Relaxed crystal structures

LuZnSi (P63/mmc), relaxed in r2SCAN:
{"group": "P6_3/mmc", "cell": {"a": 4.077, "c": 15.234}, "sites": [["Lu", "2a", 0, 0, 0], ["Lu", "2b", 0, 0, 0.25], ["Zn", "4f", "1/3", "2/3", 0.1402], ["Si", "4f", "1/3", "2/3", 0.6174]]}

LuNiAs (P63/mmc), no spin, relaxed in r2SCAN:
{"group": "P6_3/mmc", "cell": {"a": 3.98, "c": 7.506}, "sites": [["Lu", "2a", 0, 0, 0], ["Ni", "2c", "1/3", "2/3", 0.25], ["As", "2d", "1/3", "2/3", 0.75]]}

LuSbTe (P4/nmm), no spin, relaxed in r2SCAN:
{"group": "P4/nmm", "origin": 2, "cell": {"a": 4.227, "c": 9.117}, "sites": [["Lu", "2c", 0.25, 0.25, 0.2769], ["Sb", "2a", 0.75, 0.25, 0], ["Te", "2c", 0.25, 0.25, 0.6228]]}

LuCuSi (P63/mmc), relaxed in r2SCAN:
{"group": "P6_3/mmc", "cell": {"a": 4.02, "c": 14.992}, "sites": [["Lu", "2a", 0, 0, 0], ["Lu", "2b", 0, 0, 0.25], ["Cu", "4f", "1/3", "2/3", 0.1288], ["Si", "4f", "1/3", "2/3", 0.6222]]}

LuCuSi (P-6m2), relaxed in r2SCAN:
{"group": "P-6m2", "cell": {"a": 4.022, "c": 14.966}, "sites": [["Lu", "2g", 0, 0, 0.124], ["Lu", "2g", 0, 0, 0.3738], ["Si", "1c", "1/3", "2/3", 0], ["Cu", "1e", "2/3", "1/3", 0], ["Cu", "2h", "1/3", "2/3", 0.252], ["Si", "2i", "2/3", "1/3", 0.245], ["Cu", "1d", "1/3", "2/3", 0.5], ["Si", "1f", "2/3", "1/3", 0.5]]}
